Relaxed structures from a DFT study of HNMe2 adsorbed on bare Ir(111)

They can include metastable forms and reference structures, such as a clean host or a free molecule. Learned potentials proposed many of the starting structures, and made any amorphous part.

A slab (C2H7Ir64N), relaxed in r2SCAN+rVV10 with the first 32 atoms held:
74
Lattice="10.8437 0 0 -5.4218 9.3909 0 0 0 28" pbc="T T F"
Ir 0 1.565 5
Ir 2.711 1.565 5
Ir 5.422 1.565 5
Ir 8.133 1.565 5
Ir -1.355 3.913 5
Ir 1.355 3.913 5
Ir 4.066 3.913 5
Ir 6.777 3.913 5
Ir -2.711 6.261 5
Ir 0 6.261 5
Ir 2.711 6.261 5
Ir 5.422 6.261 5
Ir -4.066 8.608 5
Ir -1.355 8.608 5
Ir 1.355 8.608 5
Ir 4.066 8.608 5
Ir 1.355 0.783 7.213
Ir 4.066 0.783 7.213
Ir 6.777 0.783 7.213
Ir 9.488 0.783 7.213
Ir 0 3.13 7.213
Ir 2.711 3.13 7.213
Ir 5.422 3.13 7.213
Ir 8.133 3.13 7.213
Ir -1.355 5.478 7.213
Ir 1.355 5.478 7.213
Ir 4.066 5.478 7.213
Ir 6.777 5.478 7.213
Ir -2.711 7.826 7.213
Ir 0 7.826 7.213
Ir 2.711 7.826 7.213
Ir 5.422 7.826 7.213
Ir -1.35 2.342 9.389
Ir 1.362 2.345 9.388
Ir 4.074 2.342 9.391
Ir 6.784 2.341 9.39
Ir -2.705 4.692 9.391
Ir 0.008 4.692 9.386
Ir 2.715 4.693 9.387
Ir 5.428 4.693 9.391
Ir -4.061 7.039 9.392
Ir -1.344 7.041 9.391
Ir 4.066 7.042 9.391
Ir 1.361 7.051 9.418
Ir -5.419 9.387 9.389
Ir -2.703 9.387 9.39
Ir 0.017 9.382 9.415
Ir 2.704 9.382 9.416
Ir 0.006 1.563 11.562
Ir 2.713 1.564 11.563
Ir 5.422 1.587 11.56
Ir 8.141 1.583 11.558
Ir -1.349 3.91 11.565
Ir 1.36 3.909 11.563
Ir 4.069 3.911 11.563
Ir 6.783 3.913 11.564
Ir -0.009 6.242 11.561
Ir 2.729 6.238 11.562
Ir -2.707 6.255 11.564
Ir 5.427 6.257 11.566
Ir -4.062 8.607 11.563
Ir -1.373 8.599 11.556
Ir 4.094 8.602 11.555
Ir 1.362 8.61 11.678
N 1.351 8.501 13.857
H 1.335 7.487 13.966
H 3.445 8.515 14.118
H -0.744 8.577 14.105
H 5.523 0.729 14.342
H 8.067 0.691 14.35
C 0.15 9.045 14.523
C 2.563 9.009 14.53
H 2.497 8.818 15.606
H 0.203 8.851 15.599

A slab (C2H7Ir64N), relaxed in r2SCAN+rVV10 with the first 32 atoms held:
74
Lattice="10.8437 0 0 -5.4218 9.3909 0 0 0 28" pbc="T T F"
Ir 0 1.565 5
Ir 2.711 1.565 5
Ir 5.422 1.565 5
Ir 8.133 1.565 5
Ir -1.355 3.913 5
Ir 1.355 3.913 5
Ir 4.066 3.913 5
Ir 6.777 3.913 5
Ir -2.711 6.261 5
Ir 0 6.261 5
Ir 2.711 6.261 5
Ir 5.422 6.261 5
Ir -4.066 8.608 5
Ir -1.355 8.608 5
Ir 1.355 8.608 5
Ir 4.066 8.608 5
Ir 1.355 0.783 7.213
Ir 4.066 0.783 7.213
Ir 6.777 0.783 7.213
Ir 9.488 0.783 7.213
Ir 0 3.13 7.213
Ir 2.711 3.13 7.213
Ir 5.422 3.13 7.213
Ir 8.133 3.13 7.213
Ir -1.355 5.478 7.213
Ir 1.355 5.478 7.213
Ir 4.066 5.478 7.213
Ir 6.777 5.478 7.213
Ir -2.711 7.826 7.213
Ir 0 7.826 7.213
Ir 2.711 7.826 7.213
Ir 5.422 7.826 7.213
Ir 2.715 -0.001 9.39
Ir -1.345 2.347 9.391
Ir 4.068 2.347 9.39
Ir 6.783 2.344 9.391
Ir 1.362 2.358 9.416
Ir -2.705 4.693 9.388
Ir 0.014 4.687 9.417
Ir 2.705 4.684 9.416
Ir 5.425 4.692 9.39
Ir -4.06 7.039 9.388
Ir -1.35 7.039 9.388
Ir 1.361 7.035 9.391
Ir 4.071 7.037 9.388
Ir -5.415 9.39 9.388
Ir 0.006 9.388 9.391
Ir 2.716 9.388 9.392
Ir -0.01 1.55 11.553
Ir 2.732 1.545 11.559
Ir 5.428 1.561 11.566
Ir 8.135 1.561 11.564
Ir -1.375 3.906 11.563
Ir 4.094 3.905 11.56
Ir 6.782 3.912 11.563
Ir -2.709 6.259 11.563
Ir -0.004 6.28 11.562
Ir 2.72 6.277 11.553
Ir 5.427 6.259 11.562
Ir -4.062 8.604 11.562
Ir -1.352 8.605 11.563
Ir 1.36 8.608 11.564
Ir 4.073 8.605 11.564
Ir 1.367 3.907 11.679
N 1.258 3.963 13.855
H 0.356 4.429 13.958
H 0.333 2.084 14.11
H 2.263 5.802 14.104
H 2.09 2.099 14.354
H 3.259 4.356 14.365
C 1.166 2.651 14.528
C 2.275 4.796 14.529
H 1.016 2.796 15.603
H 2.063 4.844 15.602

A slab (C2H7Ir64N), relaxed in r2SCAN+rVV10 with the first 32 atoms held:
74
Lattice="10.8437 0 0 -5.4218 9.3909 0 0 0 28" pbc="T T F"
Ir 0 1.565 5
Ir 2.711 1.565 5
Ir 5.422 1.565 5
Ir 8.133 1.565 5
Ir -1.355 3.913 5
Ir 1.355 3.913 5
Ir 4.066 3.913 5
Ir 6.777 3.913 5
Ir -2.711 6.261 5
Ir 0 6.261 5
Ir 2.711 6.261 5
Ir 5.422 6.261 5
Ir -4.066 8.608 5
Ir -1.355 8.608 5
Ir 1.355 8.608 5
Ir 4.066 8.608 5
Ir 1.355 0.783 7.213
Ir 4.066 0.783 7.213
Ir 6.777 0.783 7.213
Ir 9.488 0.783 7.213
Ir 0 3.13 7.213
Ir 2.711 3.13 7.213
Ir 5.422 3.13 7.213
Ir 8.133 3.13 7.213
Ir -1.355 5.478 7.213
Ir 1.355 5.478 7.213
Ir 4.066 5.478 7.213
Ir 6.777 5.478 7.213
Ir -2.711 7.826 7.213
Ir 0 7.826 7.213
Ir 2.711 7.826 7.213
Ir 5.422 7.826 7.213
Ir -1.351 2.345 9.393
Ir 1.36 2.344 9.392
Ir 4.072 2.342 9.388
Ir 6.783 2.349 9.401
Ir 0.005 4.691 9.391
Ir 2.715 4.694 9.388
Ir 5.423 4.69 9.401
Ir 8.133 4.691 9.398
Ir -1.35 7.04 9.389
Ir 1.362 7.041 9.389
Ir 4.077 7.038 9.401
Ir 6.78 7.037 9.4
Ir -5.415 9.387 9.392
Ir -2.705 9.388 9.391
Ir 0.007 9.387 9.387
Ir 2.718 9.389 9.391
Ir 0.006 1.563 11.566
Ir 2.717 1.564 11.565
Ir 5.42 1.556 11.561
Ir 8.143 1.555 11.562
Ir -1.34 3.911 11.565
Ir 1.361 3.91 11.565
Ir 4.06 3.904 11.557
Ir 6.795 3.904 11.589
Ir -2.692 6.265 11.561
Ir 0.007 6.259 11.563
Ir 2.706 6.254 11.561
Ir 5.43 6.271 11.592
Ir -4.056 8.614 11.564
Ir -1.348 8.607 11.563
Ir 1.361 8.606 11.564
Ir 4.069 8.615 11.562
H 6.676 3.92 13.604
H 5.381 6.161 13.589
H 4.261 4.02 14.395
C 6.272 3.799 14.681
C 5.064 5.877 14.668
H 6.171 2.727 14.835
H 4.082 6.324 14.807
N 5.042 4.477 14.858
H 7.055 4.223 15.312
H 5.816 6.355 15.297

A slab (C2H7Ir64N), relaxed in rev-vdW-DF2 with the first 32 atoms held:
74
Lattice="10.9141 0 0 -5.4571 9.4519 0 0 0 28.182" pbc="T T F"
Ir 0 1.575 5.033
Ir 2.729 1.575 5.033
Ir 5.457 1.575 5.033
Ir 8.186 1.575 5.033
Ir -1.364 3.938 5.033
Ir 1.364 3.938 5.033
Ir 4.092 3.938 5.033
Ir 6.821 3.938 5.033
Ir -2.729 6.302 5.033
Ir 0 6.302 5.033
Ir 2.729 6.302 5.033
Ir 5.457 6.302 5.033
Ir -4.092 8.664 5.033
Ir -1.364 8.664 5.033
Ir 1.364 8.664 5.033
Ir 4.092 8.664 5.033
Ir 1.364 0.788 7.26
Ir 4.092 0.788 7.26
Ir 6.821 0.788 7.26
Ir 9.55 0.788 7.26
Ir 0 3.15 7.26
Ir 2.729 3.15 7.26
Ir 5.457 3.15 7.26
Ir 8.186 3.15 7.26
Ir -1.364 5.514 7.26
Ir 1.364 5.514 7.26
Ir 4.092 5.514 7.26
Ir 6.821 5.514 7.26
Ir -2.729 7.877 7.26
Ir 0 7.877 7.26
Ir 2.729 7.877 7.26
Ir 5.457 7.877 7.26
Ir 0.006 -0.001 9.449
Ir -2.723 4.724 9.449
Ir -4.087 7.086 9.449
Ir -1.36 7.085 9.449
Ir 4.097 7.084 9.448
Ir 2.732 0 9.45
Ir -1.356 2.363 9.452
Ir 1.37 2.375 9.478
Ir 4.094 2.362 9.451
Ir 6.826 2.36 9.452
Ir 0.013 4.718 9.477
Ir 2.721 4.715 9.477
Ir 5.459 4.723 9.45
Ir 1.368 7.082 9.451
Ir 0.005 9.45 9.452
Ir 2.733 9.449 9.452
Ir -0.012 1.56 11.628
Ir 2.748 1.556 11.635
Ir 5.463 1.572 11.641
Ir 8.187 1.572 11.64
Ir -1.385 3.933 11.638
Ir 4.12 3.931 11.635
Ir 6.825 3.938 11.638
Ir -2.728 6.301 11.639
Ir -0.005 6.322 11.638
Ir 2.736 6.319 11.627
Ir 5.461 6.301 11.638
Ir -4.09 8.661 11.638
Ir -1.362 8.661 11.638
Ir 1.368 8.665 11.639
Ir 4.098 8.661 11.639
Ir 1.375 3.932 11.752
N 1.258 4.001 13.948
H 0.37 4.515 14.034
H 0.238 2.157 14.194
H 2.35 5.803 14.195
H 2.003 2.094 14.473
H 3.283 4.303 14.471
C 1.095 2.694 14.628
C 2.311 4.792 14.627
H 0.93 2.852 15.707
H 2.092 4.855 15.706

A slab (C2H7Ir64N), relaxed in vdW-DF2 with the first 32 atoms held:
74
Lattice="11.2731 0 0 -5.6365 9.7628 0 0 0 29.1088" pbc="T T F"
Ir 0 1.627 5.198
Ir 2.818 1.627 5.198
Ir 5.637 1.627 5.198
Ir 8.455 1.627 5.198
Ir -1.409 4.068 5.198
Ir 1.409 4.068 5.198
Ir 4.227 4.068 5.198
Ir 7.045 4.068 5.198
Ir -2.818 6.509 5.198
Ir 0 6.509 5.198
Ir 2.818 6.509 5.198
Ir 5.637 6.509 5.198
Ir -4.227 8.949 5.198
Ir -1.409 8.949 5.198
Ir 1.409 8.949 5.198
Ir 4.227 8.949 5.198
Ir 1.409 0.814 7.499
Ir 4.227 0.814 7.499
Ir 7.045 0.814 7.499
Ir 9.864 0.814 7.499
Ir 0 3.254 7.499
Ir 2.818 3.254 7.499
Ir 5.637 3.254 7.499
Ir 8.455 3.254 7.499
Ir -1.409 5.695 7.499
Ir 1.409 5.695 7.499
Ir 4.227 5.695 7.499
Ir 7.045 5.695 7.499
Ir -2.818 8.136 7.499
Ir 0 8.136 7.499
Ir 2.818 8.136 7.499
Ir 5.637 8.136 7.499
Ir 0.004 0.002 9.752
Ir 2.818 0.002 9.756
Ir 5.638 0 9.757
Ir 8.456 -0.001 9.757
Ir -1.402 2.444 9.756
Ir 4.224 2.443 9.756
Ir 7.047 2.439 9.757
Ir 1.412 2.459 9.792
Ir -2.815 4.882 9.754
Ir 0.011 4.875 9.79
Ir 2.804 4.87 9.792
Ir 5.635 4.88 9.756
Ir -4.225 7.321 9.754
Ir -1.408 7.319 9.754
Ir 1.41 7.315 9.756
Ir 4.228 7.318 9.752
Ir -0.018 1.608 12.005
Ir 2.84 1.603 12.015
Ir 5.641 1.625 12.023
Ir 8.454 1.624 12.021
Ir -1.437 4.062 12.019
Ir 4.259 4.061 12.016
Ir 7.048 4.069 12.02
Ir -2.82 6.509 12.02
Ir -0.01 6.535 12.018
Ir 2.826 6.534 12.004
Ir 5.638 6.509 12.019
Ir -4.227 8.948 12.019
Ir -1.409 8.947 12.02
Ir 4.232 8.947 12.021
Ir 1.411 8.951 12.02
Ir 1.422 4.06 12.165
N 1.289 4.131 14.462
H 0.395 4.618 14.548
H 0.314 2.257 14.728
H 2.339 5.964 14.728
H 2.065 2.233 15.01
H 3.304 4.503 15.016
C 1.15 2.806 15.157
C 2.328 4.965 15.158
H 0.981 2.965 16.226
H 2.099 5.024 16.227
